Relaxed point defects in Ba2GeP2 (P21/c)

Each is one defect in a periodic cell, named by the atoms that it adds and removes. Nearby atoms may have rearranged, and its site needn't be the most stable one. Unless it was free, the lattice is the bulk crystal's, which may come from another functional.

One interstitial Ge atom (Ba24Ge13P24, charge -2), loosely relaxed in r2SCAN+rVV10:
61
Lattice="0 -9.5361 0 -6.4925 0 -7.2097 12.6968 0 -14.397" pbc="T T T"
Ba 5.609 -3.324 -19.893
Ba 5.699 -8.123 -19.746
Ge 8.162 -5.07 -18.117
Ba 9.059 -1.514 -17.278
P 6.784 -3.665 -16.856
P 6.822 -8.593 -16.721
Ba 4.601 -1.332 -16.298
Ba 4.748 -6.041 -16.172
P 2.387 -3.792 -15.656
P 2.467 -8.501 -15.58
P 10.875 -3.947 -15.551
P 10.951 -8.596 -15.542
Ba 8.733 -6.347 -15.13
Ge 7.197 -9.256 -14.58
Ge 1.068 -0.219 -14.268
Ge 9.545 -0.249 -14.198
Ba 8.026 -3.208 -13.722
Ba -0.492 -3.123 -13.728
P 5.855 -5.645 -13.159
P 5.802 -0.938 -13.229
Ba 3.585 -3.342 -12.694
Ba 3.69 -8.125 -12.563
P 1.4 -0.861 -12.093
P 1.459 -5.666 -12.019
P 9.871 -0.873 -12.026
P 9.941 -5.664 -11.927
Ba -0.761 -7.948 -11.553
Ba 7.748 -7.926 -11.527
Ge -2.267 -4.999 -11.073
Ge 6.197 -4.998 -10.991
Ge 0.059 -4.448 -10.667
Ge 8.543 -4.435 -10.612
Ba -1.519 -1.505 -10.058
Ba 7.018 -1.507 -10.109
P -3.703 -3.837 -9.754
P 4.797 -3.734 -9.682
P -3.678 -8.608 -9.599
P 4.876 -8.558 -9.59
Ba 2.516 -1.258 -9.077
Ba 2.666 -6.079 -9.008
P 0.423 -8.428 -8.472
P 0.378 -3.815 -8.509
Ba -1.807 -6.276 -7.956
Ba 6.746 -6.257 -7.927
Ge 5.215 -9.192 -7.42
Ge -3.297 -9.143 -7.395
Ge -0.877 -0.171 -7.012
Ba -2.768 -3.241 -6.603
P 3.803 -0.847 -6.085
P -4.896 -5.586 -6.001
P 3.93 -5.622 -6.046
P -4.751 -0.84 -6.043
Ba 1.616 -3.333 -5.583
Ba 1.715 -7.911 -5.419
P -0.745 -5.742 -4.736
Ge -0.57 -0.212 -4.586
Ba -3.115 -7.837 -4.375
P -0.911 -2.465 -4.333
Ge -2.109 -4.353 -3.427
Ba 0.519 -6.143 -1.788
Ba 0.559 -1.355 -1.812

One interstitial Ge atom (Ba24Ge13P24, charge -4), loosely relaxed in r2SCAN+rVV10:
61
Lattice="0 -9.5361 0 -6.4925 0 -7.2097 12.6968 0 -14.397" pbc="T T T"
Ba 5.604 -3.361 -19.854
Ba 5.827 -8.241 -19.729
Ge 8.212 -4.958 -18.173
Ba 9.075 -1.572 -17.309
P 6.76 -3.771 -16.807
P 6.923 -8.608 -16.739
Ba 4.647 -1.325 -16.263
Ba 4.721 -6.13 -16.125
P 2.445 -3.831 -15.656
P 2.444 -8.573 -15.582
P 11.014 -8.586 -15.503
P 10.779 -3.689 -15.52
Ba 8.797 -6.349 -15.104
Ge 7.278 -9.225 -14.545
Ge 9.661 -0.41 -14.23
Ge 0.953 -0.183 -14.209
Ba 7.992 -3.197 -13.672
Ba -0.504 -3.142 -13.674
P 5.834 -0.926 -13.233
P 5.835 -5.647 -13.118
Ba 3.518 -3.347 -12.64
Ba 3.631 -8.178 -12.547
P 1.512 -5.76 -11.998
P 9.904 -0.858 -11.984
P 1.321 -0.836 -12.04
P 9.963 -5.74 -11.918
Ba 7.718 -7.956 -11.526
Ba -0.754 -7.896 -11.485
Ge -2.14 -4.98 -11.049
Ge 6.206 -4.991 -10.956
Ge 0.321 -4.199 -10.708
Ge 8.585 -4.449 -10.617
Ba -1.727 -1.597 -10.125
Ba 7.071 -1.503 -10.035
P -3.798 -3.925 -9.703
P 4.84 -3.676 -9.658
P 4.854 -8.716 -9.625
P -3.824 -8.79 -9.542
Ba 2.337 -1.322 -9.055
Ba 2.956 -6.148 -9.047
P 0.251 -4.133 -8.372
P 0.295 -8.292 -8.266
Ba -2.371 -6.416 -8.078
Ba 6.804 -6.284 -7.859
Ge -3.299 -9.335 -7.293
Ge 5.043 -9.068 -7.347
Ge -0.782 -0.611 -7.173
Ge 0.623 -6.126 -7.12
Ba -2.555 -3.295 -6.444
P 3.747 -1.027 -6.144
P 4.029 -5.675 -6.011
P -4.808 -1.107 -6.03
P -4.876 -5.663 -5.928
Ba 1.589 -3.398 -5.461
Ba 1.759 -8.271 -5.221
P -0.657 -5.789 -5.1
P -0.671 -0.939 -4.838
Ba -2.812 -7.976 -4.393
Ge -2.134 -4.738 -3.214
Ba 0.455 -1.44 -1.856
Ba 0.425 -6.146 -1.794

One interstitial Ge atom (Ba24Ge13P24, charge +1, atomic moments summing to 0.5 μB), loosely relaxed in r2SCAN+rVV10:
61
Lattice="0 -9.5361 0 -6.4925 0 -7.2097 12.6968 0 -14.397" pbc="T T T"
Ba 5.633 -3.42 -19.863
Ba 5.719 -8.16 -19.717
Ge 8.294 -5.061 -18.213
Ba 9.051 -1.546 -17.293
P 6.887 -3.853 -16.877
P 6.898 -8.63 -16.761
Ba 4.616 -1.396 -16.318
Ba 4.709 -6.153 -16.154
P 2.399 -3.876 -15.661
P 2.462 -8.621 -15.592
P 10.978 -3.873 -15.618
P 10.981 -8.559 -15.543
Ba 8.783 -6.324 -15.131
Ge 7.236 -9.272 -14.597
Ge 1.066 -0.295 -14.24
Ge 9.584 -0.28 -14.224
Ba -0.531 -3.221 -13.725
Ba 8.056 -3.224 -13.699
P 5.837 -0.991 -13.283
P 5.873 -5.7 -13.193
Ba 3.573 -3.421 -12.707
Ba 3.71 -8.219 -12.593
P 1.368 -0.906 -12.064
P 9.936 -0.924 -12.065
P 1.338 -5.754 -12.023
P 9.965 -5.724 -11.958
Ba -0.852 -8.003 -11.551
Ba 7.77 -8.008 -11.545
Ge 6.226 -5.071 -11.033
Ge -2.429 -5.027 -10.982
Ge 0.004 -4.503 -10.652
Ge 8.559 -4.514 -10.623
Ba -1.507 -1.578 -10.055
Ba 7.028 -1.592 -10.111
P 4.801 -3.895 -9.679
P -3.764 -8.746 -9.599
P 4.878 -8.699 -9.615
P -3.734 -3.87 -9.513
Ba 2.703 -6.323 -9.133
Ba 2.601 -1.462 -9.095
P 0.341 -8.777 -8.44
P 0.367 -3.88 -8.364
Ba -1.917 -6.434 -7.975
Ba 6.744 -6.341 -7.96
Ge -3.426 -9.325 -7.408
Ge 5.23 -9.235 -7.426
Ge -1.087 -0.287 -7.005
Ge 0.945 -5.447 -6.62
Ba -2.558 -3.23 -6.458
P 3.841 -0.915 -6.073
P -4.742 -5.675 -5.989
P 3.512 -5.517 -5.963
P -4.819 -0.96 -6.03
Ba 1.594 -8.289 -5.344
Ba 1.612 -2.866 -5.08
P -0.62 -5.718 -4.772
P -0.815 -0.827 -4.799
Ba -2.916 -7.962 -4.332
Ge -2.051 -4.411 -3.406
Ba 0.365 -1.348 -1.763
Ba 0.544 -6.182 -1.736

One interstitial Ge atom (Ba24Ge13P24, charge -1, atomic moments summing to 0.5 μB), loosely relaxed in r2SCAN+rVV10:
61
Lattice="0 -9.5361 0 -6.4925 0 -7.2097 12.6968 0 -14.397" pbc="T T T"
Ba 5.603 -3.328 -19.873
Ba 5.68 -8.114 -19.743
Ge 8.227 -4.976 -18.158
Ba 9.056 -1.491 -17.264
P 6.814 -3.703 -16.85
P 6.825 -8.581 -16.734
Ba 4.592 -1.323 -16.294
Ba 4.718 -6.055 -16.157
P 2.392 -3.795 -15.66
P 2.457 -8.513 -15.581
P 10.899 -3.929 -15.557
P 10.948 -8.587 -15.544
Ba 8.736 -6.313 -15.127
Ge 7.193 -9.229 -14.578
Ge 1.056 -0.219 -14.262
Ge 9.537 -0.231 -14.197
Ba 8.025 -3.191 -13.708
Ba -0.479 -3.138 -13.727
P 5.858 -5.639 -13.166
P 5.803 -0.929 -13.242
Ba 3.589 -3.342 -12.699
Ba 3.691 -8.127 -12.562
P 1.395 -0.864 -12.092
P 1.456 -5.664 -12.012
P 9.88 -0.865 -12.033
P 9.943 -5.663 -11.933
Ba -0.749 -7.953 -11.551
Ba 7.74 -7.924 -11.523
Ge -2.261 -5.016 -11.067
Ge 6.197 -4.994 -10.999
Ge 0.059 -4.451 -10.661
Ge 8.54 -4.437 -10.615
Ba -1.533 -1.52 -10.084
Ba 7.017 -1.502 -10.114
P -3.712 -3.857 -9.753
P 4.799 -3.742 -9.681
P -3.699 -8.617 -9.6
P 4.862 -8.565 -9.584
Ba 2.534 -1.28 -9.102
Ba 2.67 -6.082 -9.016
P 0.412 -8.459 -8.459
P 0.371 -3.815 -8.499
Ba -1.815 -6.27 -7.959
Ba 6.745 -6.265 -7.932
Ge -3.317 -9.194 -7.421
Ge 5.203 -9.199 -7.417
Ge -0.941 -0.121 -7.019
Ba -2.755 -3.221 -6.628
P 3.791 -0.869 -6.081
P 3.939 -5.654 -6.04
P -4.873 -5.574 -5.991
P -4.743 -0.825 -6.021
Ba 1.65 -3.409 -5.59
Ba 1.735 -7.94 -5.415
P -0.728 -5.759 -4.736
Ge -0.635 -0.18 -4.561
P -0.882 -2.427 -4.377
Ba -3.14 -7.812 -4.341
Ge -2.033 -4.345 -3.423
Ba 0.526 -6.159 -1.775
Ba 0.526 -1.379 -1.784

One interstitial Ge atom (Ba24Ge13P24, charge -3, atomic moments summing to 0.4 μB), loosely relaxed in r2SCAN+rVV10:
61
Lattice="0 -9.5361 0 -6.4925 0 -7.2097 12.6968 0 -14.397" pbc="T T T"
Ba 5.595 -3.372 -19.849
Ba 5.794 -8.222 -19.722
Ge 8.223 -4.963 -18.17
Ba 9.073 -1.575 -17.294
P 6.767 -3.774 -16.815
P 6.919 -8.607 -16.744
Ba 4.638 -1.331 -16.271
Ba 4.718 -6.125 -16.123
P 2.433 -3.831 -15.653
P 2.446 -8.571 -15.582
P 11.01 -8.584 -15.507
P 10.781 -3.701 -15.516
Ba 8.789 -6.34 -15.1
Ge 7.263 -9.224 -14.556
Ge 9.635 -0.375 -14.226
Ge 0.984 -0.194 -14.208
Ba -0.495 -3.155 -13.681
Ba 7.998 -3.197 -13.67
P 5.833 -0.928 -13.238
P 5.84 -5.651 -13.123
Ba 3.645 -8.176 -12.554
Ba 3.525 -3.349 -12.649
P 1.495 -5.763 -12
P 9.903 -0.863 -11.997
P 1.326 -0.84 -12.04
P 9.962 -5.739 -11.917
Ba 7.72 -7.954 -11.527
Ba -0.757 -7.905 -11.502
Ge -2.174 -5.027 -11.029
Ge 6.211 -4.989 -10.965
Ge 0.283 -4.219 -10.721
Ge 8.584 -4.453 -10.614
Ba -1.698 -1.61 -10.145
Ba 7.077 -1.503 -10.055
P -3.787 -3.903 -9.694
P 4.847 -3.675 -9.666
P 4.857 -8.719 -9.615
P -3.828 -8.788 -9.529
Ba 2.967 -6.138 -9.078
Ba 2.367 -1.34 -9.06
P 0.284 -4.127 -8.376
P 0.316 -8.32 -8.264
Ba -2.347 -6.414 -8.077
Ba 6.793 -6.289 -7.871
Ge 5.095 -9.122 -7.363
Ge -3.34 -9.366 -7.32
Ge 0.652 -6.128 -7.12
Ge -0.865 -0.517 -7.129
Ba -2.542 -3.307 -6.428
P 3.762 -1.007 -6.128
P 3.973 -5.651 -6.013
P -4.802 -1.081 -6.008
P -4.865 -5.668 -5.928
Ba 1.603 -3.382 -5.442
Ba 1.757 -8.262 -5.216
P -0.635 -5.797 -5.109
P -0.673 -0.929 -4.836
Ba -2.811 -7.972 -4.371
Ge -2.126 -4.723 -3.213
Ba 0.416 -6.129 -1.794
Ba 0.433 -1.453 -1.831

One interstitial P atom (Ba24Ge12P25, charge +1), loosely relaxed in r2SCAN+rVV10:
61
Lattice="0 -9.5361 0 -6.4925 0 -7.2097 12.6968 0 -14.397" pbc="T T T"
Ba 5.855 -8.166 -19.809
Ba 5.718 -3.322 -19.845
Ge 8.332 -5.123 -18.162
Ba 9.243 -1.481 -17.27
P 6.989 -8.678 -16.816
P 7.078 -3.675 -16.732
Ba 4.481 -6.619 -16.386
Ba 4.607 -1.4 -16.237
P 2.286 -3.876 -15.689
P 2.349 -8.68 -15.57
P 11.075 -8.565 -15.591
P 11.045 -3.851 -15.624
Ba 8.835 -6.314 -15.128
P 5.68 -4.268 -15.122
Ge 7.319 -9.252 -14.641
Ge 0.934 -0.321 -14.227
Ge 9.667 -0.183 -14.206
Ba -0.556 -3.24 -13.74
Ba 8.233 -3.077 -13.647
P 5.965 -5.672 -13.387
P 5.884 -0.77 -13.23
Ba 3.572 -3.324 -12.777
Ba 3.596 -8.129 -12.551
P 1.354 -0.924 -12.076
P 1.407 -5.676 -12.014
P 9.972 -5.607 -12.026
P 9.993 -0.762 -12.008
Ba -0.796 -7.974 -11.554
Ba 7.734 -7.969 -11.581
Ge 6.22 -4.974 -11.106
Ge -2.335 -5.052 -11.035
Ge 0.001 -4.484 -10.652
Ge 8.547 -4.519 -10.615
Ba -1.541 -1.558 -10.124
Ba 6.971 -1.533 -10.111
P 4.779 -3.824 -9.763
P -3.731 -3.829 -9.69
P -3.687 -8.616 -9.572
P 4.801 -8.639 -9.592
Ba 2.52 -1.389 -9.118
Ba 2.621 -6.132 -8.979
P 0.339 -3.864 -8.475
P 0.398 -8.582 -8.376
Ba 6.663 -6.356 -7.984
Ba -1.81 -6.322 -7.953
Ge -3.339 -9.264 -7.41
Ge 5.108 -9.268 -7.412
Ge -0.997 -0.282 -7.047
Ba -2.559 -3.215 -6.505
P -4.744 -0.954 -6.065
P 3.73 -0.967 -6.074
P 3.8 -5.693 -5.995
P -4.748 -5.625 -5.953
Ba 1.532 -3.395 -5.506
Ba 1.63 -8.167 -5.342
P -0.66 -0.912 -4.876
P -0.64 -5.675 -4.744
Ba -2.813 -7.974 -4.363
Ge -2.022 -4.49 -3.38
Ba 0.553 -1.371 -1.91
Ba 0.642 -6.13 -1.747

One interstitial P atom (Ba24Ge12P25, charge +3), loosely relaxed in r2SCAN+rVV10:
61
Lattice="0 -9.5361 0 -6.4925 0 -7.2097 12.6968 0 -14.397" pbc="T T T"
Ba 5.56 -3.4 -19.902
Ba 5.688 -8.166 -19.718
Ge 8.171 -5.106 -18.242
Ba 9.048 -1.582 -17.282
P 6.852 -3.859 -16.901
P 6.932 -8.627 -16.782
Ba 4.617 -1.369 -16.3
Ba 4.702 -6.166 -16.115
P 10.971 -3.919 -15.743
P 10.982 -8.602 -15.577
P 2.448 -3.854 -15.633
P 2.481 -8.61 -15.515
Ba 8.775 -6.334 -15.117
Ge 7.251 -9.282 -14.613
Ge 1.082 -0.258 -14.161
Ge 9.582 -0.283 -14.22
Ba -0.383 -3.197 -13.696
Ba 8.035 -3.224 -13.682
P 5.859 -0.95 -13.262
P 5.868 -5.661 -13.136
Ba 3.625 -3.353 -12.676
Ba 3.743 -8.181 -12.52
P 9.931 -0.913 -12.058
P 1.373 -0.881 -11.963
P 1.475 -5.713 -11.89
P 9.961 -5.706 -11.941
Ba -0.71 -7.958 -11.467
Ba 7.762 -7.965 -11.523
Ge -2.334 -5.023 -11.07
Ge 6.228 -5.011 -10.972
Ge 0.015 -4.598 -10.585
Ge 8.576 -4.484 -10.59
Ba -1.568 -1.616 -10.159
Ba 7.086 -1.526 -10.064
P -3.79 -3.877 -9.731
P -3.771 -8.78 -9.568
P 4.851 -3.731 -9.637
P 4.872 -8.665 -9.518
Ba 2.615 -1.362 -9.055
Ba 2.908 -6.116 -8.999
P 0.164 -4.161 -8.28
P 0.218 -8.041 -8.123
Ba -2.431 -6.324 -8.045
Ba 6.827 -6.326 -7.899
Ge -3.403 -9.407 -7.437
Ge 5.239 -9.246 -7.342
Ge -0.98 -0.171 -7.027
P 0.356 -5.937 -6.937
Ba -2.553 -3.189 -6.486
P -4.795 -0.971 -6.063
P -4.834 -5.682 -6.01
P 3.96 -5.656 -5.991
P 3.826 -0.98 -6.043
Ba 1.623 -3.292 -5.457
Ba 1.813 -8.2 -5.262
P -0.595 -5.814 -4.867
P -0.652 -0.879 -4.892
Ba -2.885 -8.041 -4.325
Ge -2.179 -4.483 -3.509
Ba 0.357 -1.401 -1.88
Ba 0.405 -6.21 -1.779

One interstitial P atom (Ba24Ge12P25, charge -1), loosely relaxed in r2SCAN+rVV10:
61
Lattice="0 -9.5361 0 -6.4925 0 -7.2097 12.6968 0 -14.397" pbc="T T T"
P 7.414 -5.288 -20.125
Ba 5.478 -3.091 -19.767
Ba 5.879 -8.13 -19.749
Ge 8.188 -4.97 -17.998
Ba 9.115 -1.502 -17.266
P 6.943 -8.566 -16.72
P 6.842 -3.644 -16.712
Ba 4.761 -6.066 -16.169
Ba 4.609 -1.268 -16.221
P 2.417 -3.801 -15.634
P 10.96 -3.825 -15.626
P 11.042 -8.581 -15.487
P 2.478 -8.512 -15.544
Ba 8.861 -6.304 -15.067
Ge 7.266 -9.215 -14.556
Ge 1.088 -0.253 -14.239
Ge 9.603 -0.225 -14.161
Ba -0.482 -3.193 -13.703
Ba 8.047 -3.17 -13.657
P 5.905 -5.653 -13.162
P 5.852 -0.9 -13.219
Ba 3.6 -3.4 -12.68
Ba 3.716 -8.135 -12.529
P 1.441 -0.907 -12.084
P 1.459 -5.754 -11.988
P 9.87 -0.739 -11.953
P 9.987 -5.609 -11.929
Ba -0.764 -8.025 -11.531
Ba 7.779 -7.895 -11.481
Ge -2.299 -5.063 -11.031
Ge 6.233 -5.014 -10.99
Ge 0.069 -4.485 -10.679
Ge 8.561 -4.454 -10.585
Ba -1.445 -1.593 -10.084
Ba 7.037 -1.514 -10.089
P -3.71 -3.8 -9.758
P 4.819 -3.815 -9.661
P -3.632 -8.713 -9.576
P 4.893 -8.604 -9.561
Ba 2.636 -1.398 -9.109
Ba 2.685 -6.176 -8.95
P 0.45 -3.866 -8.515
P 0.494 -8.77 -8.34
Ba -1.47 -6.428 -8.059
Ba 6.755 -6.298 -7.915
Ge 5.228 -9.244 -7.394
Ge -3.366 -9.241 -7.343
Ge -1.019 -0.459 -7.024
P -4.145 -6.807 -6.674
Ba -2.697 -3.411 -6.548
P -4.742 -1.034 -6.058
P 3.835 -0.947 -6.065
P 3.84 -5.707 -5.987
Ba 1.511 -3.382 -5.526
Ba 1.625 -8.229 -5.302
P -0.68 -5.647 -4.773
P -0.666 -0.958 -4.801
Ba -2.692 -8.015 -4.26
Ge -2.082 -4.378 -3.435
Ba 0.52 -1.37 -1.872
Ba 0.552 -6.037 -1.801

One interstitial P atom (Ba24Ge12P25, charge -3), loosely relaxed in r2SCAN+rVV10:
61
Lattice="0 -9.5361 0 -6.4925 0 -7.2097 12.6968 0 -14.397" pbc="T T T"
Ba 5.553 -3.262 -19.882
Ba 5.557 -8.207 -19.577
Ge 8.019 -5.259 -18.136
Ba 9.05 -1.616 -17.277
P 6.8 -3.744 -16.803
P 6.897 -8.676 -16.698
Ba 4.617 -1.392 -16.229
Ba 4.748 -6.116 -16.139
P 2.445 -8.595 -15.556
P 2.381 -3.883 -15.628
P 10.904 -3.872 -15.608
P 10.973 -8.656 -15.457
Ba 8.787 -6.414 -15.17
Ge 7.239 -9.36 -14.552
Ge 9.602 -0.454 -14.19
Ge 1.029 -0.29 -14.229
Ba 7.988 -3.287 -13.693
Ba -0.515 -3.21 -13.692
P 5.791 -0.976 -13.165
P 5.827 -5.718 -13.125
Ba 3.557 -3.419 -12.653
Ba 3.64 -8.202 -12.511
P 1.361 -0.94 -12.053
P 1.449 -5.766 -11.973
P 9.928 -5.7 -11.936
P 9.804 -0.964 -11.938
Ba -0.79 -8.008 -11.499
Ba 7.714 -8.004 -11.537
Ge -2.293 -5.092 -11.003
Ge 6.177 -5.076 -10.96
Ge 0.08 -4.467 -10.647
Ge 8.526 -4.504 -10.589
Ba -1.508 -1.627 -10.089
Ba 7.006 -1.57 -10.053
P -3.711 -3.888 -9.674
P -3.629 -8.743 -9.639
P 4.853 -8.659 -9.566
P 4.781 -3.83 -9.633
Ba 2.492 -1.344 -9.062
Ba 2.648 -6.17 -8.929
P 0.406 -3.917 -8.452
P 0.457 -8.484 -8.362
Ba -1.85 -6.336 -7.923
Ba 6.724 -6.347 -7.898
Ge -3.327 -9.183 -7.387
Ge 5.155 -9.229 -7.364
Ge -0.929 -0.324 -7.101
P -4.633 -7.281 -6.438
Ba -2.341 -3.14 -6.443
P -4.745 -5.133 -6.109
P -4.716 -1.017 -6.107
P 3.769 -0.976 -6.067
P 3.856 -5.692 -5.983
Ba 1.559 -3.421 -5.453
Ba 1.625 -8.139 -5.293
P -0.558 -0.873 -4.851
P -0.698 -5.665 -4.778
Ba -2.671 -8.071 -4.216
Ge -2.215 -4.503 -3.417
Ba 0.489 -1.373 -1.868
Ba 0.461 -6.113 -1.75

One interstitial P atom (Ba24Ge12P25, charge +2, atomic moments summing to 0.5 μB), loosely relaxed in r2SCAN+rVV10:
61
Lattice="0 -9.5361 0 -6.4925 0 -7.2097 12.6968 0 -14.397" pbc="T T T"
Ba 5.561 -3.395 -19.87
Ba 5.705 -8.154 -19.711
Ge 8.209 -5.023 -18.225
Ba 9.05 -1.562 -17.277
P 6.838 -3.833 -16.861
P 6.919 -8.619 -16.766
Ba 4.625 -1.365 -16.292
Ba 4.71 -6.149 -16.112
P 10.993 -8.582 -15.554
P 2.439 -3.848 -15.629
P 10.91 -3.849 -15.645
P 2.48 -8.604 -15.52
Ba 8.766 -6.326 -15.107
Ge 7.247 -9.262 -14.595
Ge 1.08 -0.271 -14.179
Ge 9.586 -0.275 -14.214
Ba -0.404 -3.203 -13.698
Ba 8.035 -3.209 -13.667
P 5.853 -0.947 -13.253
P 5.867 -5.662 -13.124
Ba 3.627 -3.354 -12.679
Ba 3.744 -8.185 -12.533
P 1.377 -0.888 -11.981
P 9.934 -0.893 -12.048
P 1.482 -5.731 -11.929
P 9.957 -5.712 -11.925
Ba -0.725 -7.966 -11.495
Ba 7.761 -7.966 -11.523
Ge -2.327 -5.036 -11.064
Ge 6.227 -5.006 -10.963
Ge 0.032 -4.594 -10.622
Ge 8.575 -4.48 -10.587
Ba -1.585 -1.612 -10.153
Ba 7.097 -1.527 -10.082
P -3.78 -3.874 -9.727
P -3.79 -8.772 -9.563
P 4.849 -3.715 -9.639
P 4.882 -8.681 -9.531
Ba 2.932 -6.122 -9.027
Ba 2.58 -1.333 -9.044
P 0.216 -4.235 -8.319
P 0.278 -8.189 -8.236
Ba -2.393 -6.335 -8.03
Ba 6.825 -6.328 -7.897
Ge -3.419 -9.404 -7.424
Ge 5.235 -9.251 -7.35
P 0.428 -6.074 -7.076
Ge -1.009 -0.194 -7.033
Ba -2.532 -3.222 -6.441
P -4.804 -0.987 -6.054
P -4.836 -5.668 -5.983
P 3.942 -5.65 -5.994
P 3.815 -0.972 -6.044
Ba 1.594 -3.337 -5.463
Ba 1.766 -8.198 -5.256
P -0.653 -5.741 -4.95
P -0.652 -0.876 -4.891
Ba -2.857 -7.994 -4.317
Ge -2.153 -4.524 -3.405
Ba 0.349 -1.399 -1.877
Ba 0.388 -6.158 -1.791

One interstitial P atom (Ba24Ge12P25, charge -2, atomic moments summing to 0.4 μB), loosely relaxed in r2SCAN+rVV10:
61
Lattice="0 -9.5361 0 -6.4925 0 -7.2097 12.6968 0 -14.397" pbc="T T T"
Ba 5.562 -3.251 -19.868
Ba 5.553 -8.21 -19.591
Ge 8.137 -5.149 -18.139
Ba 9.045 -1.591 -17.274
P 6.814 -3.753 -16.816
P 6.875 -8.662 -16.696
Ba 4.589 -1.393 -16.23
Ba 4.725 -6.113 -16.137
P 2.378 -3.875 -15.627
P 10.927 -3.882 -15.602
P 10.955 -8.672 -15.462
P 2.449 -8.583 -15.548
Ba 8.781 -6.396 -15.158
Ge 7.199 -9.334 -14.547
Ge 9.54 -0.38 -14.172
Ge 1.043 -0.301 -14.233
Ba 7.992 -3.281 -13.696
Ba -0.507 -3.227 -13.695
P 5.781 -0.992 -13.185
P 5.84 -5.719 -13.132
Ba 3.553 -3.432 -12.643
Ba 3.65 -8.199 -12.508
P 1.377 -0.947 -12.062
P 1.436 -5.765 -11.969
P 9.792 -0.975 -11.962
P 9.934 -5.688 -11.932
Ba -0.788 -8.025 -11.499
Ba 7.722 -7.994 -11.508
Ge -2.306 -5.093 -11.014
Ge 6.18 -5.078 -10.96
Ge 0.047 -4.517 -10.631
Ge 8.523 -4.5 -10.588
Ba -1.495 -1.624 -10.09
Ba 6.99 -1.576 -10.066
P -3.71 -3.886 -9.682
P -3.631 -8.748 -9.64
P 4.855 -8.65 -9.556
P 4.779 -3.837 -9.637
Ba 2.497 -1.347 -9.06
Ba 2.635 -6.176 -8.926
P 0.4 -3.907 -8.464
P 0.453 -8.506 -8.365
Ba -1.841 -6.354 -7.921
Ba 6.719 -6.347 -7.893
Ge 5.18 -9.267 -7.377
Ge -3.324 -9.194 -7.39
Ge -0.935 -0.336 -7.098
Ba -2.369 -3.149 -6.464
P -4.63 -7.294 -6.427
P -4.766 -5.15 -6.085
P -4.724 -1.015 -6.102
P 3.78 -0.979 -6.069
P 3.851 -5.704 -5.984
Ba 1.543 -3.423 -5.463
Ba 1.625 -8.155 -5.302
P -0.69 -5.672 -4.762
P -0.577 -0.888 -4.846
Ba -2.674 -8.069 -4.219
Ge -2.136 -4.445 -3.416
Ba 0.497 -1.38 -1.868
Ba 0.495 -6.126 -1.751

Ba in place of one Ge atom (Ba25Ge11P24, charge -2), loosely relaxed in r2SCAN+rVV10:
60
Lattice="0 -9.5361 0 -6.4925 0 -7.2097 12.6968 0 -14.397" pbc="T T T"
Ba 5.699 -3.354 -19.997
Ba 5.73 -8.16 -19.897
Ge 8.037 -5.393 -18.128
P 7.242 -7.542 -17.273
Ba 9.223 -1.47 -17.245
P 6.896 -3.675 -16.935
Ba 4.388 -1.66 -16.414
Ba 4.73 -5.851 -16.221
P 11.039 -3.807 -15.732
P 11.048 -8.644 -15.638
P 2.28 -3.861 -15.611
P 2.615 -8.615 -15.407
Ba 9.111 -6.193 -15.064
Ba 6.279 -8.635 -14.692
Ge 9.326 -9.49 -14.157
Ge 1.102 -0.365 -14.192
Ba -0.529 -3.281 -13.684
Ba 7.996 -3.102 -13.688
P 5.892 -5.891 -13.114
P 5.569 -1.3 -12.89
Ba 3.543 -3.573 -12.61
Ba 3.571 -8.341 -12.277
P 9.973 -0.967 -12.066
P 1.302 -1.042 -12.009
P 1.384 -5.85 -11.883
P 9.995 -5.618 -11.919
Ba -0.83 -8.045 -11.467
Ba 8.017 -8.032 -11.364
Ge -2.341 -5.091 -10.982
Ge 6.232 -5.196 -10.943
Ge 0.01 -4.535 -10.61
Ge 8.54 -4.41 -10.643
Ba -1.537 -1.614 -10.091
Ba 6.87 -1.599 -10.099
P -3.741 -3.85 -9.681
P -3.667 -8.63 -9.587
P 4.806 -4.001 -9.592
P 4.863 -8.617 -9.435
Ba 2.58 -1.427 -9.064
Ba 2.613 -6.187 -8.867
P 0.368 -3.873 -8.451
P 0.424 -8.606 -8.38
Ba 6.774 -6.399 -7.862
Ba -1.829 -6.313 -7.914
Ge -3.335 -9.258 -7.414
Ge 5.23 -9.288 -7.301
Ge -0.985 -0.304 -7.055
Ba -2.537 -3.204 -6.492
P -4.734 -5.635 -6.055
P -4.731 -0.94 -6.084
P 3.784 -1.001 -6.033
P 3.83 -5.726 -5.942
Ba 1.508 -3.435 -5.457
Ba 1.606 -8.168 -5.325
P -0.605 -0.921 -4.896
P -0.642 -5.677 -4.799
Ba -2.718 -7.956 -4.388
Ge -2.213 -4.43 -3.525
Ba 0.508 -1.345 -1.901
Ba 0.524 -6.133 -1.793
